Relaxed crystal structures

Bi2ZnFeTe5 (C2/m), relaxed in r2SCAN+rVV10:
{"group": "C2/m", "cell": {"a": 7.429, "b": 4.287, "c": 34.939, "beta": 90.8}, "sites": [["Bi", "4i", 0.3263, 0, 0.3958], ["Bi", "4i", 0.3406, 0, 0.1037], ["Zn", "2a", 0, 0, 0], ["Zn", "2c", 0, 0, 0.5], ["Fe", "4i", 0.0034, 0, 0.23], ["Te", "4i", 0.006, 0, 0.1548], ["Te", "4i", 0.0105, 0, 0.6542], ["Te", "4i", 0.3329, 0, 0.2515], ["Te", "4i", 0.3368, 0, 0.5432], ["Te", "4i", 0.3394, 0, 0.9561]]}

Bi2ZnFeTe5 (P2/c), relaxed in r2SCAN+rVV10:
{"group": "P2/c", "cell": {"a": 35.842, "b": 4.304, "c": 7.407, "beta": 90.68}, "sites": [["Bi", "4g", 0.1918, 0.2494, 0.2321], ["Bi", "4g", 0.3082, 0.2499, 0.9077], ["Zn", "4g", 0.4743, 0.25, 0.582], ["Fe", "4g", 0.0214, 0.2799, 0.8924], ["Te", "4g", 0.0509, 0.2264, 0.5567], ["Te", "4g", 0.1427, 0.2517, 0.8954], ["Te", "4g", 0.25, 0.2508, 0.57], ["Te", "4g", 0.3573, 0.2502, 0.2445], ["Te", "4g", 0.4481, 0.25, 0.9146]]}

Bi2ZnFeTe5 (Cm), relaxed in r2SCAN+rVV10:
{"group": "Cm", "cell": {"a": 7.462, "b": 4.342, "c": 140.721, "beta": 90.78}, "sites": [["Bi", "2a", 0, 0, 0], ["Bi", "2a", 0.0083, 0, 0.0462], ["Bi", "2a", 0.0401, 0, 0.2264], ["Bi", "2a", 0.1139, 0, 0.5758], ["Bi", "2a", 0.1223, 0, 0.6221], ["Bi", "2a", 0.3468, 0, 0.0756], ["Bi", "2a", 0.355, 0, 0.1218], ["Bi", "2a", 0.428, 0, 0.4706], ["Bi", "2a", 0.4608, 0, 0.6515], ["Bi", "2a", 0.4698, 0, 0.6978], ["Bi", "2a", 0.6616, 0, 0.9706], ["Bi", "2a", 0.6934, 0, 0.1512], ["Bi", "2a", 0.7029, 0, 0.197], ["Bi", "2a", 0.7667, 0, 0.5002], ["Bi", "2a", 0.7753, 0, 0.5464], ["Bi", "2a", 0.8087, 0, 0.7272], ["Zn", "2a", 0.0596, 0, 0.3079], ["Zn", "2a", 0.0741, 0, 0.3825], ["Zn", "2a", 0.388, 0, 0.283], ["Zn", "2a", 0.4025, 0, 0.3577], ["Zn", "2a", 0.4184, 0, 0.4323], ["Zn", "2a", 0.7165, 0, 0.2582], ["Zn", "2a", 0.731, 0, 0.3328], ["Zn", "2a", 0.7458, 0, 0.4074], ["Fe", "2a", 0.0136, 0, 0.8787], ["Fe", "2a", 0.0499, 0, 0.8297], ["Fe", "2a", 0.0864, 0, 0.7807], ["Fe", "2a", 0.7075, 0, 0.9164], ["Fe", "2a", 0.744, 0, 0.8674], ["Fe", "2a", 0.7804, 0, 0.8184], ["Fe", "2a", 0.8157, 0, 0.7695], ["Fe", "2a", 0.9787, 0, 0.9276], ["Te", "2a", 0.0157, 0, 0.0881], ["Te", "2a", 0.0242, 0, 0.1367], ["Te", "2a", 0.033, 0, 0.1849], ["Te", "2a", 0.0414, 0, 0.9091], ["Te", "2a", 0.0552, 0, 0.289], ["Te", "2a", 0.0697, 0, 0.3636], ["Te", "2a", 0.0778, 0, 0.8601], ["Te", "2a", 0.0852, 0, 0.4383], ["Te", "2a", 0.0974, 0, 0.4856], ["Te", "2a", 0.1063, 0, 0.534], ["Te", "2a", 0.1142, 0, 0.8111], ["Te", "2a", 0.1299, 0, 0.6639], ["Te", "2a", 0.139, 0, 0.7125], ["Te", "2a", 0.1496, 0, 0.7621], ["Te", "2a", 0.3307, 0, 0.9854], ["Te", "2a", 0.3393, 0, 0.0338], ["Te", "2a", 0.3623, 0, 0.1637], ["Te", "2a", 0.3715, 0, 0.2126], ["Te", "2a", 0.3837, 0, 0.2641], ["Te", "2a", 0.3982, 0, 0.3387], ["Te", "2a", 0.4129, 0, 0.4133], ["Te", "2a", 0.4356, 0, 0.5127], ["Te", "2a", 0.4446, 0, 0.5612], ["Te", "2a", 0.4533, 0, 0.6097], ["Te", "2a", 0.4775, 0, 0.7396], ["Te", "2a", 0.6446, 0, 0.935], ["Te", "2a", 0.669, 0, 0.0125], ["Te", "2a", 0.6776, 0, 0.0611], ["Te", "2a", 0.6798, 0, 0.886], ["Te", "2a", 0.6861, 0, 0.1095], ["Te", "2a", 0.7102, 0, 0.2392], ["Te", "2a", 0.7162, 0, 0.837], ["Te", "2a", 0.7268, 0, 0.3138], ["Te", "2a", 0.7413, 0, 0.3885], ["Te", "2a", 0.7526, 0, 0.7881], ["Te", "2a", 0.7591, 0, 0.4583], ["Te", "2a", 0.7828, 0, 0.5883], ["Te", "2a", 0.7916, 0, 0.6368], ["Te", "2a", 0.8007, 0, 0.6854], ["Te", "2a", 0.9924, 0, 0.9582]]}

Bi2ZnFeTe5 (P-1), relaxed in r2SCAN+rVV10:
{"group": "P-1", "cell": {"a": 4.27, "b": 7.605, "c": 35.288, "alpha": 89.31, "beta": 86.84, "gamma": 89.69}, "sites": [["Bi", "2i", 0.105, 0.2318, 0.3113], ["Bi", "2i", 0.1642, 0.8974, 0.1937], ["Bi", "2i", 0.3347, 0.6026, 0.8062], ["Bi", "2i", 0.3887, 0.2674, 0.6886], ["Zn", "2i", 0.2381, 0.5817, 0.0266], ["Zn", "2i", 0.2619, 0.9183, 0.9734], ["Fe", "2i", 0.2076, 0.1182, 0.4964], ["Fe", "2i", 0.2559, 0.636, 0.4977], ["Te", "2i", 0.0915, 0.8992, 0.361], ["Te", "2i", 0.1394, 0.5655, 0.2526], ["Te", "2i", 0.1893, 0.231, 0.1444], ["Te", "2i", 0.2241, 0.3716, 0.5455], ["Te", "2i", 0.2275, 0.9104, 0.0524], ["Te", "2i", 0.2725, 0.5896, 0.9476], ["Te", "2i", 0.2805, 0.8763, 0.549], ["Te", "2i", 0.3125, 0.269, 0.8556], ["Te", "2i", 0.3663, 0.9342, 0.7475], ["Te", "2i", 0.422, 0.5995, 0.6395]]}

Bi2ZnFeTe5 (Pm), relaxed in r2SCAN+rVV10:
{"group": "Pm", "cell": {"a": 7.511, "b": 4.274, "c": 70.898, "beta": 92.16}, "sites": [["Zn", "1a", 0.002, 0, 0.001], ["Te", "1a", 0.3429, 0, 0.9972], ["Zn", "1b", 0.4573, 0.5, 0.0151], ["Te", "1b", 0.8314, 0.5, 0.0122], ["Zn", "1b", 0.9763, 0.5, 0.0473], ["Te", "1b", 0.3418, 0.5, 0.0497], ["Zn", "1a", 0.4833, 0, 0.0664], ["Te", "1a", 0.8473, 0, 0.0644], ["Zn", "1a", 0.9947, 0, 0.099], ["Te", "1a", 0.3603, 0, 0.1011], ["Zn", "1b", 0.5012, 0.5, 0.1182], ["Te", "1b", 0.8648, 0.5, 0.1156], ["Zn", "1b", 1.0044, 0.5, 0.1502], ["Te", "1b", 0.3828, 0.5, 0.1534], ["Zn", "1a", 0.5642, 0, 0.1638], ["Te", "1a", 0.9057, 0, 0.1682], ["Te", "1a", 0.5495, 0, 0.2087], ["Te", "1b", 1.0549, 0.5, 0.2097], ["Bi", "1a", 0.896, 0, 0.234], ["Bi", "1b", 0.3922, 0.5, 0.234], ["Te", "1a", 0.2342, 0, 0.263], ["Te", "1b", 0.7347, 0.5, 0.2637], ["Bi", "1a", 0.5773, 0, 0.2926], ["Bi", "1b", 0.0756, 0.5, 0.2928], ["Te", "1a", 0.9168, 0, 0.3175], ["Te", "1b", 0.4165, 0.5, 0.3175], ["Te", "1a", 0.2632, 0, 0.3604], ["Te", "1b", 0.7618, 0.5, 0.3606], ["Bi", "1a", 0.6032, 0, 0.3855], ["Bi", "1b", 0.1037, 0.5, 0.3851], ["Te", "1a", 0.9451, 0, 0.4144], ["Te", "1b", 0.4442, 0.5, 0.4148], ["Bi", "1a", 0.2852, 0, 0.4444], ["Bi", "1b", 0.7889, 0.5, 0.4436], ["Te", "1a", 0.6273, 0, 0.4682], ["Te", "1b", 0.1268, 0.5, 0.4693], ["Te", "1a", 0.3923, 0, 0.5148], ["Te", "1a", 0.8967, 0, 0.5148], ["Fe", "1b", 0.3639, 0.5, 0.5382], ["Fe", "1b", 0.8658, 0.5, 0.5381], ["Fe", "1a", 0.6527, 0, 0.5396], ["Fe", "1a", 0.1525, 0, 0.54], ["Te", "1b", 0.6233, 0.5, 0.563], ["Te", "1b", 0.1227, 0.5, 0.5633], ["Te", "1a", 0.3895, 0, 0.604], ["Te", "1a", 0.8902, 0, 0.6037], ["Fe", "1b", 0.3599, 0.5, 0.6274], ["Fe", "1b", 0.8601, 0.5, 0.6269], ["Fe", "1a", 0.6489, 0, 0.6288], ["Fe", "1a", 0.147, 0, 0.6289], ["Te", "1b", 0.6204, 0.5, 0.6522], ["Te", "1b", 0.1159, 0.5, 0.6522], ["Te", "1a", 0.8856, 0, 0.6977], ["Te", "1b", 0.3851, 0.5, 0.6988], ["Bi", "1a", 0.2236, 0, 0.7233], ["Bi", "1b", 0.7271, 0.5, 0.7226], ["Te", "1a", 0.5683, 0, 0.7522], ["Te", "1b", 0.0672, 0.5, 0.7525], ["Bi", "1a", 0.9087, 0, 0.7819], ["Bi", "1b", 0.409, 0.5, 0.7815], ["Te", "1a", 0.2504, 0, 0.8064], ["Te", "1b", 0.7491, 0.5, 0.8066], ["Te", "1a", 0.5935, 0, 0.8496], ["Te", "1b", 0.0973, 0.5, 0.8493], ["Bi", "1a", 0.9346, 0, 0.874], ["Bi", "1b", 0.4359, 0.5, 0.8744], ["Te", "1a", 0.2733, 0, 0.9043], ["Te", "1b", 0.7815, 0.5, 0.9029], ["Bi", "1a", 0.6152, 0, 0.9322], ["Bi", "1b", 0.12, 0.5, 0.9338], ["Te", "1a", 0.9511, 0, 0.9584], ["Te", "1b", 0.4662, 0.5, 0.9571]]}

Bi2ZnFeTe5 (P-1), relaxed in r2SCAN+rVV10:
{"group": "P-1", "cell": {"a": 7.553, "b": 4.295, "c": 70.29, "alpha": 89.92, "beta": 92.55, "gamma": 90.31}, "sites": [["Zn", "2i", 0.19, 0, 0.0175], ["Te", "2i", 0.8313, 0.0014, 0.0203], ["Zn", "2i", 0.6996, 0.5002, 0.0363], ["Te", "2i", 0.3399, 0.5007, 0.0326], ["Zn", "2i", 0.2242, 0.4989, 0.0676], ["Te", "2i", 0.8499, 0.5001, 0.0716], ["Zn", "2i", 0.68, -0.0013, 0.0826], ["Te", "2i", 0.339, -0.0008, 0.0855], ["Te", "2i", 0.7284, -0.0028, 0.125], ["Te", "2i", 0.2148, 0.4969, 0.126], ["Bi", "2i", 0.067, -0.0048, 0.1509], ["Bi", "2i", 0.5611, 0.4956, 0.1497], ["Te", "2i", 0.4096, -0.0065, 0.1792], ["Te", "2i", 0.9022, 0.4933, 0.1804], ["Bi", "2i", 0.7505, -0.0088, 0.2094], ["Bi", "2i", 0.2491, 0.4914, 0.2093], ["Te", "2i", 0.0925, -0.0102, 0.2341], ["Te", "2i", 0.5895, 0.4898, 0.2343], ["Te", "2i", 0.4384, -0.0126, 0.277], ["Te", "2i", 0.9383, 0.4858, 0.277], ["Bi", "2i", 0.7807, -0.0155, 0.3019], ["Bi", "2i", 0.2809, 0.4855, 0.3019], ["Te", "2i", 0.1236, -0.0141, 0.3313], ["Te", "2i", 0.6235, 0.4803, 0.3313], ["Bi", "2i", 0.4681, -0.0224, 0.3608], ["Bi", "2i", -0.0323, 0.484, 0.3608], ["Te", "2i", 0.8098, -0.0136, 0.3857], ["Te", "2i", 0.3085, 0.4725, 0.3855], ["Fe", "2i", 0.0938, 0.2225, 0.4542], ["Fe", "2i", 0.6113, 0.174, 0.4536], ["Fe", "2i", 0.849, 0.7607, 0.4574], ["Fe", "2i", 0.367, 0.7178, 0.4569], ["Te", "2i", 0.3653, 0.2178, 0.4784], ["Te", "2i", 0.8621, 0.2672, 0.4801], ["Te", "2i", 0.5987, 0.6656, 0.4309], ["Te", "2i", 0.0952, 0.7233, 0.4327]]}

Bi2ZnFeTe5 (P-3m1), relaxed in r2SCAN+rVV10:
{"group": "P-3m1", "cell": {"a": 4.267, "c": 34.968}, "sites": [["Zn", "2d", "2/3", "1/3", 0.026], ["Te", "2d", "1/3", "2/3", 0.0535], ["Te", "2d", "2/3", "1/3", 0.149], ["Bi", "2d", "1/3", "2/3", 0.1992], ["Te", "2c", 0, 0, 0.261], ["Fe", "2d", "2/3", "1/3", 0.3024], ["Te", "2d", "1/3", "2/3", 0.3438], ["Bi", "2c", 0, 0, 0.4056], ["Te", "2d", "2/3", "1/3", 0.4559]]}

Bi2ZnFeTe5 (P-3m1), relaxed in HSE06+D3:
{"group": "P-3m1", "cell": {"a": 4.228, "c": 33.668}, "sites": [["Zn", "2d", "2/3", "1/3", 0.0265], ["Te", "2d", "1/3", "2/3", 0.0557], ["Te", "2d", "2/3", "1/3", 0.1467], ["Bi", "2d", "1/3", "2/3", 0.1977], ["Te", "2c", 0, 0, 0.2601], ["Fe", "2d", "2/3", "1/3", 0.303], ["Te", "2d", "1/3", "2/3", 0.3461], ["Bi", "2c", 0, 0, 0.4081], ["Te", "2d", "2/3", "1/3", 0.4595]]}

Bi2ZnFeTe5 (P-1), relaxed in r2SCAN+rVV10:
{"group": "P-1", "cell": {"a": 4.311, "b": 11.486, "c": 12.55, "alpha": 73.73, "beta": 89.7, "gamma": 79.9}, "sites": [["Bi", "2i", 0.0898, 0.333, 0.2951], ["Bi", "2i", 0.307, 0.8841, 0.421], ["Zn", "2i", 0.4609, 0.6715, 0.0789], ["Fe", "2i", 0.1546, 0.0833, 0.9809], ["Te", "2i", 0.0564, 0.2901, 0.045], ["Te", "2i", 0.1007, 0.3123, 0.5402], ["Te", "2i", 0.2991, 0.8924, 0.6586], ["Te", "2i", 0.3539, 0.8921, 0.1509], ["Te", "2i", 0.496, 0.4756, 0.7213]]}

Bi2ZnFeTe5 (P2/m), relaxed in r2SCAN+rVV10:
{"group": "P2/m", "cell": {"a": 7.394, "b": 4.318, "c": 18.052, "beta": 90.74}, "sites": [["Fe", "2m", 0.1446, 0, 0.0354], ["Zn", "2n", 0.6541, 0.5, 0.056], ["Te", "2m", 0.8273, 0, 0.1088], ["Te", "2n", 0.3048, 0.5, 0.0948], ["Te", "2m", 0.1641, 0, 0.287], ["Te", "2n", 0.662, 0.5, 0.287], ["Bi", "2m", 0.8318, 0, 0.3841], ["Bi", "2n", 0.3314, 0.5, 0.3847], ["Te", "1g", 0.5, 0, 0.5], ["Te", "1f", 0, 0.5, 0.5]]}
